Relaxed structures from a DFT study of an ordered alloy with Ga on 1 of 8 In sites in InP (F-43m); neutral In7GaP8 cell of symmetry F-43m, in shear on (111) along [11-2]

They can include metastable forms, forms that only their symmetry keeps from distorting, and reference structures, such as a clean host or a free molecule. Many lattices were held, and may come from another functional.

The crystal with its guest (In7GaP8), relaxed in RPBE with its shear strain held at 35% and its other strains free:
{"group": "Cm", "cell": {"a": 13.569, "b": 8.834, "c": 9.502, "beta": 134.31}, "sites": [["Ga", "2a", 0.4999, 0.5, 0.0022], ["In", "2a", 0, 0.5, 0.5074], ["In", "2a", 0.0001, 0.5, 0.0059], ["In", "2a", 0.0002, 0, 0.508], ["In", "4b", 0.2495, 0.249, 0.5053], ["In", "4b", 0.2506, 0.251, 0.0063], ["P", "2a", 0.2373, 0, 0.3502], ["P", "2a", 0.249, 0.5, 0.3671], ["P", "2a", 0.2509, 0, 0.8689], ["P", "2a", 0.2625, 0.5, 0.8753], ["P", "4b", 0.5, 0.2493, 0.3718], ["P", "4b", 0.5, 0.2604, 0.8742]]}

The crystal with its guest (In7GaP8), relaxed in RPBE with its shear strain held at 42% and its other strains free:
{"group": "Cm", "cell": {"a": 13.394, "b": 8.833, "c": 9.053, "beta": 131.84}, "sites": [["Ga", "2a", 0.4994, 0.5, 0.0027], ["In", "2a", 0.0004, 0, 0.5144], ["In", "2a", 0.0006, 0.5, 0.009], ["In", "2a", 0.0013, 0.5, 0.5142], ["In", "4b", 0.2491, 0.2484, 0.5075], ["In", "4b", 0.2518, 0.2506, 0.0112], ["P", "2a", 0.2343, 0, 0.3417], ["P", "2a", 0.2476, 0.5, 0.3615], ["P", "2a", 0.2516, 0, 0.8652], ["P", "2a", 0.2646, 0.5, 0.8744], ["P", "4b", 0.4994, 0.2603, 0.8687], ["P", "4b", 0.4998, 0.2489, 0.371]]}

The crystal with its guest (In7GaP8), relaxed in RPBE with its shear strain held at 38.5% and its other strains free:
{"group": "Cm", "cell": {"a": 13.476, "b": 8.839, "c": 9.274, "beta": 133.08}, "sites": [["Ga", "2a", 0.4998, 0.5, 0.0025], ["In", "2a", 0.0002, 0.5, 0.0073], ["In", "2a", 0.0002, 0.5, 0.5098], ["In", "2a", 0.0005, 0, 0.5113], ["In", "4b", 0.2495, 0.249, 0.5063], ["In", "4b", 0.2511, 0.2511, 0.0085], ["P", "2a", 0.2359, 0, 0.3467], ["P", "2a", 0.2484, 0.5, 0.364], ["P", "2a", 0.2513, 0, 0.8677], ["P", "2a", 0.2633, 0.5, 0.8745], ["P", "4b", 0.4997, 0.2604, 0.8718], ["P", "4b", 0.4999, 0.2491, 0.3715]]}
